Relaxed structures from a DFT study of these cases:
- Al on Si's site with added H near the interface of nitrided SiO2 on the polar faces of 4H-SiC
- Al on Si's site near the interface of nitrided SiO2 on the polar faces of 4H-SiC

They can include metastable forms and reference structures, such as a clean host or a free molecule. Learned potentials proposed many of the starting structures, and made any amorphous part.

A periodic cell (AlC83H4N13O62Si121), relaxed in HSE06:
284
Lattice="11.0972 0 0 -0.4268 11.089 0 -0.4669 -0.38 26.8402" pbc="T T T"
C 7.987 0.706 0.55
C 2.027 2.066 0.726
C 3.284 7.297 0.698
C 0.201 7.951 0.687
C 10.127 2.945 0.812
C 6.332 6.526 0.758
N 5.003 1.383 0.939
C 1.21 5.065 0.877
N 8.37 8.793 0.902
N 5.401 9.573 0.884
N 10.541 10.976 0.912
N 7.091 3.615 0.983
N 4.189 4.29 0.989
N 9.243 5.831 1.021
N 2.446 10.255 0.957
Si 9.727 1.139 1.321
Si 5.022 7.861 1.298
Si 1.987 8.556 1.342
Si 10.042 9.293 1.308
Si 7.1 10.013 1.267
Si 1.574 0.329 1.373
Si 6.679 1.908 1.358
Si 3.757 2.594 1.377
Si 0.762 3.338 1.437
Si 8.771 4.143 1.442
Si 5.838 4.785 1.446
Si 2.942 5.523 1.436
Si 8.042 7.083 1.414
Si 4.135 10.764 1.378
Si -0.165 6.256 1.476
C 9.679 1.14 3.221
C 6.707 1.862 3.246
C 4.987 7.781 3.208
C 1.987 8.503 3.236
C 10.121 9.245 3.217
C 7.124 10.036 3.192
C 1.574 0.385 3.259
C 3.709 2.597 3.268
C 0.741 3.34 3.301
C 8.825 4.095 3.305
C 5.851 4.837 3.308
C 2.878 5.572 3.301
C -0.125 6.295 3.323
C 7.972 7.064 3.285
C 4.137 10.74 3.261
Si 8.832 10.493 3.849
Si 6.272 0.148 3.883
Si 3.281 0.875 3.899
Si 0.296 1.61 3.891
Si 8.401 2.36 3.891
Si 5.424 3.097 3.899
Si 2.45 3.837 3.916
Si 10.541 4.568 3.923
Si 7.551 5.336 3.925
Si 4.578 6.071 3.911
Si 1.585 6.793 3.911
Si 9.683 7.544 3.907
Si 6.693 8.306 3.866
Si 3.704 9.012 3.87
Si 0.717 9.745 3.88
C 6.272 0.145 5.78
C 3.284 0.879 5.791
C 0.295 1.613 5.781
C 8.404 2.36 5.78
C 5.43 3.102 5.782
C 2.442 3.842 5.795
C 10.54 4.578 5.797
C 7.55 5.333 5.802
C 4.574 6.071 5.795
C 1.581 6.796 5.797
C 9.68 7.543 5.789
C 6.688 8.291 5.771
C 3.705 9.01 5.774
C 0.721 9.743 5.776
C 8.829 10.486 5.752
Si 1.575 0.376 6.406
Si 9.679 1.119 6.384
Si 6.7 1.868 6.412
Si 3.728 2.609 6.399
Si 0.727 3.346 6.397
Si 8.825 4.092 6.4
Si 5.846 4.831 6.418
Si 2.87 5.569 6.413
Si -0.136 6.312 6.404
Si 7.971 7.058 6.414
Si 4.988 7.792 6.418
Si 2.002 8.517 6.417
Si 10.109 9.262 6.402
Si 7.123 10.006 6.405
Si 4.138 10.736 6.408
C 1.577 0.374 8.299
C 9.672 1.117 8.257
C 6.696 1.871 8.3
C 3.738 2.615 8.268
C 0.723 3.355 8.269
C 8.818 4.098 8.271
C 5.841 4.831 8.305
C 2.872 5.568 8.291
C -0.142 6.32 8.279
C 7.972 7.053 8.305
C 4.986 7.787 8.31
C 2 8.511 8.309
C 10.107 9.261 8.289
C 7.121 10.002 8.299
C 4.141 10.734 8.301
Si -0.156 -0.105 8.913
Si 7.973 0.64 8.928
Si 4.987 1.374 8.934
Si 2.037 2.122 8.856
Si 10.085 2.847 8.851
Si 7.123 3.601 8.928
Si 4.141 4.334 8.944
Si 1.154 5.109 8.882
Si 9.259 5.814 8.923
Si 6.265 6.555 8.939
Si 0.284 8.032 8.941
Si 8.404 8.777 8.936
Si 5.417 9.503 8.948
Si 2.445 10.223 8.942
Si 3.282 7.283 8.955
C 2.067 2.193 10.691
C 10.077 2.846 10.699
C 1.15 5.135 10.743
C 10.873 -0.116 10.796
C 7.96 0.649 10.824
C 4.975 1.373 10.833
C 7.128 3.606 10.82
C 9.262 5.811 10.822
C 6.268 6.553 10.833
C 0.272 8.034 10.849
C 8.402 8.774 10.83
C 2.486 10.169 10.842
C 4.152 4.34 10.854
C 3.275 7.264 10.861
C 5.421 9.491 10.851
Si 0.724 3.361 11.124
Al 1.574 0.414 11.181
Si 9.684 1.154 11.414
Si 6.681 1.883 11.432
Si 8.857 4.073 11.419
Si 7.978 7.052 11.427
Si 7.119 10.007 11.448
Si 3.697 2.619 11.456
Si 5.86 4.834 11.467
Si 2.839 5.542 11.479
Si -0.132 6.297 11.471
Si 4.979 7.758 11.487
Si 1.984 8.493 11.479
Si 10.102 9.284 11.463
Si 4.14 10.728 11.465
C 0.729 3.325 12.851
C 9.718 1.181 13.313
C 6.674 1.894 13.305
C 8.893 4.06 13.336
C 7.988 7.063 13.294
C 7.11 10.018 13.338
C 3.673 2.616 13.383
C 5.896 4.84 13.38
C 2.816 5.505 13.416
C -0.14 6.263 13.422
C 4.959 7.729 13.411
C 1.956 8.486 13.374
C 10.109 9.313 13.384
C 4.124 10.72 13.372
Si 6.262 0.171 13.949
Si 0.307 1.889 13.917
Si 8.401 2.368 13.908
Si 2.193 3.748 13.878
Si -0.387 4.405 13.868
Si 7.652 5.335 13.909
Si 3.671 8.981 13.937
Si 8.808 10.562 13.933
Si 5.421 3.141 13.986
Si 4.544 5.966 14.044
Si 9.664 7.58 13.952
Si 6.692 8.271 13.962
C 1.552 0.449 14.082
Si 3.374 0.913 14.087
Si 1.554 6.719 14.078
Si 0.695 9.687 14.127
H 1.513 0.489 15.19
C 0.689 3.361 15.167
H 6.708 8.267 15.442
O 8.425 2.201 15.548
O 7.937 5.439 15.525
O 3.464 8.909 15.559
O 8.6 10.748 15.572
N 6.358 0.425 15.691
O 3.744 1.004 15.691
N 5.429 3.134 15.749
O 4.545 5.679 15.685
N 9.496 7.745 15.67
N 1.621 6.733 15.864
N 0.725 9.329 15.858
Si 7.977 0.764 16.182
Si 5.16 1.505 16.321
H 0.657 3.346 16.254
Si 2.13 8.362 16.304
Si 8.978 6.288 16.423
Si 5.02 4.51 16.727
O 10.339 5.403 16.698
Si -0.633 8.71 16.729
Si 0.596 6.2 17.182
O 6.111 5.19 17.721
O 8.229 6.746 17.748
O 0.008 7.615 17.748
O 7.965 0.88 17.762
O 3.925 3.924 17.818
O 2.599 8.341 17.826
O 9.771 9.646 17.849
O 5.016 1.567 17.936
Si 6.881 6.352 18.528
O 1.146 5.606 18.613
Si 4.026 2.59 18.746
O 5.981 7.687 18.686
O 0.304 0.624 18.795
O 2.563 1.927 18.902
Si 10.024 10.459 19.217
Si 7.641 0.389 19.257
Si 2.48 8.812 19.349
O 6.049 10.344 19.294
O 2.073 10.373 19.338
Si 1.749 0.705 19.529
Si 5.552 8.849 19.728
O 9.02 -0.235 19.779
O 7.439 5.816 19.938
Si 0.681 6.348 20.024
O 3.963 8.772 19.976
O 7.412 1.726 20.127
O 10.142 6.199 20.127
O 1.443 7.802 20.089
O 4.589 2.817 20.233
O -0.367 9.819 20.566
O 8.918 3.881 20.847
Si 8.803 5.508 20.753
O 1.452 0.86 21.127
O 6.236 8.475 21.132
Si 7.908 2.704 21.328
O 1.183 5.641 21.399
Si 5.117 2.622 21.744
Si 0.224 10.7 21.817
O 6.539 3.385 21.881
O 5.431 1.083 22.161
O 8.569 6.105 22.225
O 7.64 10.413 22.161
O 8.63 1.839 22.494
Si 6.629 9.212 22.496
O 10.546 0.103 22.751
O 3.99 3.128 22.766
O 1.266 9.941 22.797
Si 8.985 0.342 22.998
Si 1.286 5.775 23.001
O 5.343 9.825 23.246
O 7.345 8.149 23.431
Si 5.294 0.243 23.538
O 1.835 4.37 23.546
Si 7.731 6.598 23.492
O 2.33 6.918 23.452
O 6.396 5.704 23.682
O -0.098 6.115 23.748
O 3.739 0.215 23.886
Si 3.186 3.669 24.045
Si 2.038 10.37 24.161
O 8.638 0.025 24.564
O 4.576 7.324 24.671
O 6.156 0.87 24.777
O 4.194 4.692 24.785
Si 5.287 5.875 24.832
O 8.638 6.537 24.807
Si 2.982 7.528 24.789
O 2.55 9.058 24.923
O 1.515 0.148 25.128
O 2.651 2.545 25.077
Si 10.123 6.053 25.106
O -0.046 2.176 25.226
O 8.28 2.369 25.359
Si 7.614 0.868 25.514
O 9.977 4.476 25.483
Si 1.429 1.665 25.691
Si 9.738 2.918 25.837
O 2.542 6.723 26.134
O -0.3 7.146 26.135
O 6.102 5.894 26.218
H 0.784 4.689 26.628

A periodic cell (AlC83H4N13O62Si121), relaxed in HSE06:
284
Lattice="11.0972 0 0 -0.4268 11.089 0 -0.4669 -0.38 26.8402" pbc="T T T"
C 7.989 0.706 0.555
C 2.028 2.065 0.731
C 3.285 7.296 0.702
C 0.203 7.95 0.69
C 10.128 2.945 0.816
C 6.334 6.525 0.761
N 5.004 1.382 0.942
C 1.213 5.063 0.88
N 8.372 8.792 0.906
N 5.403 9.572 0.888
N 10.543 10.975 0.917
N 7.092 3.614 0.986
N 4.191 4.289 0.992
N 9.245 5.83 1.023
N 2.448 10.254 0.961
Si 9.729 1.139 1.324
Si 5.024 7.86 1.301
Si 1.989 8.555 1.345
Si 10.044 9.293 1.311
Si 7.102 10.012 1.27
Si 1.575 0.328 1.376
Si 6.68 1.908 1.361
Si 3.758 2.593 1.381
Si 0.763 3.337 1.441
Si 8.772 4.143 1.445
Si 5.84 4.784 1.449
Si 2.944 5.522 1.439
Si 8.043 7.083 1.417
Si 4.137 10.764 1.381
Si -0.163 6.255 1.478
C 9.681 1.139 3.225
C 6.709 1.862 3.247
C 4.99 7.779 3.211
C 1.989 8.502 3.241
C 10.124 9.244 3.221
C 7.126 10.035 3.194
C 1.576 0.384 3.262
C 3.711 2.596 3.272
C 0.743 3.339 3.305
C 8.826 4.095 3.307
C 5.853 4.837 3.311
C 2.88 5.571 3.303
C -0.123 6.294 3.325
C 7.974 7.064 3.288
C 4.139 10.739 3.264
Si 6.276 0.147 3.884
Si 3.283 0.874 3.903
Si 0.298 1.608 3.895
Si 8.403 2.361 3.893
Si 5.428 3.097 3.901
Si 2.452 3.836 3.918
Si 10.542 4.568 3.925
Si 7.553 5.336 3.929
Si 4.58 6.07 3.915
Si 1.587 6.79 3.913
Si 9.685 7.542 3.909
Si 6.695 8.305 3.87
Si 3.707 9.01 3.872
Si 0.72 9.745 3.883
Si 8.834 10.492 3.851
C 6.278 0.145 5.78
C 3.286 0.878 5.796
C 0.298 1.611 5.786
C 8.405 2.361 5.78
C 5.435 3.102 5.783
C 2.445 3.841 5.797
C 10.54 4.578 5.798
C 7.552 5.333 5.807
C 4.576 6.07 5.801
C 1.583 6.791 5.798
C 9.682 7.539 5.79
C 6.69 8.29 5.776
C 3.708 9.008 5.776
C 0.724 9.743 5.782
C 8.832 10.485 5.754
Si 1.578 0.375 6.415
Si 9.679 1.12 6.382
Si 6.704 1.868 6.415
Si 3.734 2.61 6.397
Si 0.727 3.349 6.395
Si 8.827 4.092 6.405
Si 5.849 4.831 6.423
Si 2.872 5.567 6.419
Si -0.134 6.309 6.409
Si 7.974 7.057 6.42
Si 4.991 7.79 6.423
Si 2.004 8.51 6.413
Si 10.11 9.257 6.4
Si 7.126 10.005 6.409
Si 4.146 10.735 6.404
C 1.581 0.373 8.322
C 9.668 1.122 8.252
C 6.698 1.872 8.305
C 3.749 2.619 8.262
C 0.72 3.361 8.264
C 8.821 4.098 8.277
C 5.845 4.831 8.311
C 2.874 5.564 8.299
C -0.14 6.318 8.286
C 7.974 7.051 8.312
C 4.988 7.785 8.316
C 2.002 8.499 8.301
C 10.107 9.252 8.283
C 7.127 10.002 8.304
C 4.155 10.733 8.292
Si 2.046 2.152 8.839
Si 10.914 -0.115 8.896
Si 7.974 0.64 8.936
Si 4.991 1.374 8.935
Si 10.088 2.848 8.858
Si 7.126 3.601 8.935
Si 1.155 5.108 8.894
Si 9.261 5.813 8.931
Si 6.268 6.554 8.947
Si 0.287 8.031 8.946
Si 8.406 8.774 8.944
Si 2.474 10.197 8.92
Si 4.146 4.334 8.953
Si 3.285 7.278 8.963
Si 5.424 9.501 8.954
C 2.076 2.219 10.669
C 10.082 2.846 10.707
C 10.859 -0.122 10.771
C 7.966 0.651 10.833
C 4.976 1.373 10.834
C 7.132 3.606 10.828
C 1.149 5.129 10.759
C 9.264 5.811 10.831
C 6.27 6.553 10.842
C 8.408 8.774 10.839
C 2.508 10.151 10.806
Al 1.587 0.407 10.916
C 4.156 4.339 10.864
C 3.275 7.263 10.871
C 0.275 8.034 10.855
C 5.425 9.492 10.857
Si 0.726 3.355 11.15
Si 9.695 1.154 11.426
Si 6.683 1.883 11.439
Si 8.86 4.072 11.429
Si 7.981 7.053 11.437
Si 3.697 2.615 11.464
Si 5.863 4.834 11.477
Si 2.841 5.541 11.491
Si -0.129 6.297 11.482
Si 4.98 7.759 11.496
Si 1.984 8.498 11.488
Si 10.11 9.289 11.473
Si 7.124 10.008 11.456
Si 4.139 10.728 11.467
H 1.526 0.351 12.794
C 0.732 3.303 12.882
C 9.726 1.179 13.332
C 6.674 1.894 13.31
C 8.897 4.059 13.346
C 7.992 7.065 13.304
C 7.109 10.019 13.345
C 3.671 2.611 13.394
C 5.898 4.839 13.39
C 2.817 5.506 13.428
C -0.137 6.263 13.433
C 4.96 7.73 13.419
C 1.953 8.5 13.389
C 10.118 9.323 13.401
C 4.118 10.723 13.376
C 1.563 0.432 13.891
Si 8.402 2.366 13.915
Si 2.197 3.747 13.894
Si -0.382 4.401 13.882
Si 7.656 5.336 13.919
Si 3.671 8.984 13.946
Si 8.806 10.563 13.947
Si 6.256 0.171 13.952
Si 0.316 1.882 13.99
Si 5.418 3.138 13.994
Si 9.669 7.587 13.963
Si 6.693 8.273 13.97
Si 3.36 0.906 14.109
Si 4.545 5.967 14.054
Si 1.556 6.729 14.087
Si 0.699 9.707 14.181
C 0.699 3.369 15.202
O 7.944 5.445 15.534
H 6.71 8.27 15.45
O 8.412 2.2 15.556
O 3.468 8.917 15.57
O 8.582 10.747 15.585
N 6.338 0.425 15.695
O 3.707 0.995 15.711
O 4.544 5.679 15.694
N 9.506 7.755 15.681
N 5.411 3.127 15.757
N 1.617 6.752 15.873
N 0.733 9.36 15.896
Si 7.958 0.765 16.19
Si 5.132 1.498 16.327
H 0.672 3.373 16.288
Si 2.135 8.377 16.322
Si 8.979 6.299 16.433
Si 5.015 4.507 16.736
O 10.339 5.416 16.713
Si -0.631 8.723 16.747
Si 0.597 6.213 17.192
O 6.112 5.187 17.724
O 7.947 0.881 17.769
O 3.921 3.927 17.829
O 8.219 6.76 17.752
O 0.011 7.626 17.764
O 2.61 8.337 17.841
O 4.998 1.561 17.943
O 9.759 9.651 17.865
Si 6.876 6.353 18.533
O 1.15 5.614 18.62
O 5.968 7.683 18.698
O 0.292 0.632 18.812
Si 4.017 2.591 18.755
O 2.553 1.935 18.916
Si 10.015 10.466 19.23
Si 7.631 0.391 19.266
O 6.042 10.343 19.305
O 2.063 10.375 19.339
Si 2.477 8.816 19.361
Si 1.741 0.708 19.537
Si 5.545 8.848 19.74
O 9.01 -0.228 19.79
O 7.439 5.816 19.94
Si 0.681 6.351 20.031
O 3.957 8.78 19.997
O 7.402 1.729 20.135
O 10.142 6.199 20.132
O 1.44 7.807 20.102
O 4.588 2.816 20.24
O -0.376 9.821 20.577
Si 8.802 5.508 20.756
O 8.915 3.881 20.853
O 1.453 0.857 21.137
O 6.235 8.473 21.142
Si 7.904 2.705 21.335
O 1.184 5.641 21.404
Si 5.115 2.622 21.75
Si 0.222 10.7 21.826
O 6.536 3.387 21.89
O 5.43 1.083 22.169
O 8.567 6.108 22.228
O 7.64 10.412 22.17
O 8.626 1.84 22.5
Si 6.629 9.211 22.504
O 10.545 0.107 22.761
O 3.988 3.127 22.772
O 1.263 9.938 22.805
Si 8.985 0.343 23.004
Si 1.287 5.775 23.005
O 5.344 9.825 23.255
O 7.344 8.149 23.44
Si 5.294 0.243 23.544
Si 7.731 6.598 23.496
O 2.332 6.918 23.457
O 1.833 4.37 23.553
O 6.396 5.704 23.686
O -0.098 6.117 23.752
O 3.737 0.214 23.892
Si 3.185 3.669 24.051
Si 2.038 10.368 24.167
O 8.638 0.027 24.571
O 4.577 7.323 24.678
O 6.155 0.871 24.785
O 4.194 4.691 24.791
Si 5.288 5.874 24.836
O 8.637 6.533 24.811
Si 2.983 7.527 24.794
O 2.551 9.057 24.93
O 1.516 0.147 25.136
O 2.651 2.545 25.083
Si 10.124 6.053 25.11
O -0.046 2.174 25.23
O 8.28 2.37 25.364
Si 7.614 0.869 25.519
O 9.98 4.476 25.488
Si 1.429 1.663 25.696
Si 9.739 2.917 25.841
O 2.542 6.721 26.139
O -0.299 7.146 26.138
O 6.104 5.892 26.222
H 0.786 4.687 26.631

A periodic cell (AlC83H4N13O62Si121, charge -1, net moment 1 μB), relaxed in HSE06:
284
Lattice="11.0972 0 0 -0.4268 11.089 0 -0.4669 -0.38 26.8402" pbc="T T T"
C 7.992 0.7 0.557
C 2.033 2.06 0.729
C 3.289 7.29 0.704
C 0.205 7.943 0.693
C 10.132 2.939 0.818
C 6.337 6.517 0.764
N 5.008 1.376 0.944
C 1.216 5.058 0.881
N 8.376 8.785 0.906
N 5.407 9.564 0.888
N 10.546 10.968 0.916
N 7.097 3.607 0.989
N 4.196 4.283 0.992
N 9.249 5.822 1.024
N 2.452 10.247 0.96
Si 9.733 1.132 1.33
Si 5.027 7.853 1.308
Si 10.047 9.286 1.318
Si 7.105 10.005 1.277
Si 1.58 0.322 1.381
Si 6.684 1.902 1.37
Si 3.763 2.587 1.387
Si 0.768 3.331 1.446
Si 2.947 5.515 1.445
Si 8.047 7.075 1.422
Si 1.993 8.548 1.35
Si 4.141 10.757 1.387
Si 8.776 4.136 1.454
Si 5.843 4.777 1.456
Si -0.16 6.248 1.485
C 9.685 1.132 3.225
C 4.994 7.771 3.213
C 1.993 8.495 3.24
C 10.128 9.237 3.222
C 7.131 10.029 3.196
C 1.58 0.378 3.262
C 6.712 1.854 3.253
C 3.714 2.589 3.273
C 0.748 3.332 3.306
C 8.832 4.087 3.312
C 5.857 4.828 3.314
C 2.884 5.563 3.306
C -0.119 6.286 3.329
C 7.979 7.055 3.29
C 4.143 10.732 3.265
Si 6.278 0.139 3.893
Si 3.287 0.867 3.91
Si 0.302 1.602 3.902
Si 8.408 2.351 3.904
Si 5.428 3.088 3.912
Si 2.455 3.827 3.928
Si 10.548 4.56 3.936
Si 7.557 5.327 3.936
Si 4.583 6.061 3.921
Si 1.592 6.784 3.922
Si 9.691 7.536 3.919
Si 6.7 8.297 3.874
Si 3.711 9.004 3.879
Si 0.724 9.738 3.889
Si 8.84 10.486 3.86
C 6.279 0.136 5.784
C 3.291 0.87 5.795
C 0.302 1.604 5.785
C 8.411 2.35 5.787
C 5.433 3.091 5.791
C 2.448 3.831 5.802
C 10.548 4.567 5.806
C 7.557 5.323 5.809
C 4.579 6.06 5.801
C 1.589 6.786 5.803
C 9.69 7.534 5.797
C 6.696 8.281 5.773
C 3.713 9.001 5.777
C 0.73 9.735 5.778
C 8.838 10.479 5.756
Si 1.583 0.368 6.422
Si 9.69 1.11 6.403
Si 6.706 1.858 6.424
Si 3.729 2.596 6.42
Si 0.735 3.333 6.418
Si 8.833 4.082 6.414
Si 5.851 4.82 6.429
Si 2.874 5.557 6.428
Si -0.126 6.301 6.42
Si 7.98 7.049 6.423
Si 4.995 7.782 6.424
Si 2.01 8.51 6.428
Si 10.12 9.257 6.417
Si 7.132 9.998 6.412
Si 4.144 10.727 6.421
C 1.587 0.363 8.295
C 9.685 1.109 8.269
C 6.702 1.862 8.306
C 3.735 2.6 8.284
C 0.732 3.337 8.284
C 8.826 4.089 8.279
C 5.847 4.819 8.31
C 2.876 5.553 8.301
C -0.13 6.306 8.291
C 7.982 7.045 8.307
C 4.995 7.774 8.307
C 2.011 8.505 8.309
C 10.121 9.26 8.295
C 7.132 9.993 8.297
C 4.147 10.723 8.305
Si 7.984 0.631 8.936
Si 4.991 1.362 8.943
Si 2.033 2.09 8.908
Si 10.096 2.839 8.872
Si 7.131 3.591 8.937
Si 1.16 5.084 8.908
Si 9.268 5.806 8.93
Si 6.274 6.543 8.943
Si 0.297 8.028 8.944
Si 8.419 8.772 8.94
Si 5.427 9.493 8.947
Si -0.126 -0.104 8.952
Si 4.144 4.317 8.956
Si 3.289 7.272 8.955
Si 2.441 10.224 8.973
C 2.053 2.149 10.733
C 10.08 2.846 10.717
C 10.902 -0.105 10.813
C 7.965 0.642 10.823
C 4.978 1.361 10.835
C 7.136 3.597 10.827
C 1.151 5.103 10.775
C 9.27 5.808 10.824
C 6.281 6.537 10.832
C 0.288 8.032 10.84
C 8.418 8.768 10.827
C 5.441 9.472 10.84
C 2.489 10.164 10.838
C 4.159 4.321 10.86
C 3.292 7.241 10.85
Si 0.726 3.319 11.196
Si 9.695 1.151 11.426
Si 6.681 1.872 11.431
Si 8.863 4.073 11.431
Si 7.99 7.05 11.425
Si 7.136 9.999 11.444
Si 4.149 10.701 11.448
Al 1.585 0.393 11.536
Si 3.682 2.598 11.467
Si 5.865 4.82 11.472
Si 2.849 5.525 11.483
Si -0.121 6.305 11.462
Si 4.993 7.743 11.479
Si 2.01 8.483 11.462
Si 10.121 9.299 11.458
C 0.687 3.301 12.938
C 9.661 1.212 13.313
C 6.654 1.895 13.303
C 7.999 7.069 13.291
C 7.145 10.011 13.334
C 4.201 10.678 13.345
C 3.661 2.596 13.399
C 8.888 4.086 13.353
C 5.898 4.829 13.386
C 2.828 5.478 13.412
C -0.136 6.312 13.397
C 4.984 7.707 13.4
C 2.005 8.406 13.352
C 10.135 9.327 13.379
C 1.775 0.207 13.561
Si 6.292 0.154 13.934
Si 8.36 2.387 13.899
Si 2.178 3.748 13.907
Si -0.39 4.504 13.873
Si 7.646 5.351 13.914
Si 9.672 7.613 13.938
Si 3.702 8.956 13.915
Si 8.832 10.581 13.935
Si 3.415 0.832 14.018
Si 5.395 3.129 13.983
Si 4.548 5.954 14.037
Si 6.707 8.272 13.952
Si 1.575 6.697 14.065
Si 0.778 9.634 14.054
Si 0.099 2.07 14.191
H 1.147 0.736 14.38
C 0.687 3.652 15.245
H 6.713 8.268 15.433
O 8.393 2.22 15.547
O 7.921 5.489 15.533
O 3.498 8.888 15.54
O 3.707 0.947 15.646
O 8.588 10.761 15.575
N 6.345 0.417 15.682
O 4.546 5.671 15.684
N 9.508 7.793 15.66
N 5.395 3.111 15.751
N 0.766 9.373 15.811
N 1.613 6.752 15.856
Si 7.959 0.774 16.172
Si 5.109 1.47 16.29
H 0.673 3.691 16.33
Si 2.147 8.382 16.279
Si 8.941 6.366 16.428
Si 5.012 4.496 16.72
Si -0.593 8.768 16.687
O 10.276 5.477 16.772
Si 0.578 6.241 17.169
O 6.107 5.184 17.716
O 8.152 6.855 17.726
O 0.038 7.68 17.728
O 7.947 0.888 17.756
O 3.925 3.926 17.83
O 2.619 8.365 17.808
O 9.823 9.709 17.817
O 4.952 1.53 17.911
Si 6.841 6.372 18.515
O 1.135 5.64 18.602
Si 4.007 2.577 18.733
O 5.892 7.669 18.717
O 0.237 0.702 18.864
O 2.527 1.962 18.919
Si 7.62 0.373 19.238
Si 10.008 10.48 19.212
Si 2.446 8.844 19.32
O 6.011 10.347 19.279
O 2.003 10.398 19.284
Si 1.712 0.737 19.535
Si 5.499 8.864 19.732
O 8.548 10.789 19.757
O 7.436 5.831 19.913
Si 0.669 6.374 20.009
O 3.911 8.834 19.996
O 7.415 1.706 20.127
O 10.13 6.214 20.117
O 1.421 7.831 20.076
O 4.593 2.777 20.221
O -0.384 9.838 20.567
Si 8.793 5.511 20.729
O 8.906 3.881 20.821
O 1.471 0.856 21.148
O 6.194 8.499 21.136
Si 7.906 2.7 21.312
O 1.174 5.67 21.388
Si 5.116 2.605 21.732
Si 0.221 10.704 21.82
O 6.534 3.379 21.864
O 5.439 1.074 22.172
O 8.56 6.087 22.213
O 7.637 10.416 22.165
O 8.629 1.847 22.488
Si 6.624 9.216 22.497
O 10.542 0.112 22.755
O 3.991 3.117 22.756
O 1.253 9.933 22.805
Si 8.981 0.349 22.998
Si 1.285 5.78 22.99
O 5.355 9.825 23.28
O 7.35 8.14 23.408
O 1.839 4.369 23.516
Si 7.732 6.589 23.481
O 2.33 6.918 23.456
Si 5.296 0.243 23.553
O 6.396 5.699 23.683
O -0.097 6.11 23.75
O 3.737 0.21 23.886
Si 3.184 3.665 24.03
Si 2.035 10.366 24.163
O 8.631 0.031 24.563
O 4.577 7.318 24.669
O 6.151 0.879 24.792
O 4.191 4.688 24.772
Si 5.287 5.869 24.834
O 8.641 6.533 24.795
Si 2.983 7.524 24.793
O 2.552 9.055 24.924
O 1.517 0.147 25.131
O 2.643 2.547 25.065
Si 10.124 6.049 25.108
O -0.046 2.173 25.23
O 8.282 2.369 25.365
Si 7.613 0.869 25.525
O 9.978 4.472 25.484
Si 1.43 1.663 25.696
Si 9.74 2.914 25.847
O 2.547 6.718 26.137
O -0.301 7.142 26.137
O 6.097 5.883 26.22
H 0.789 4.682 26.633
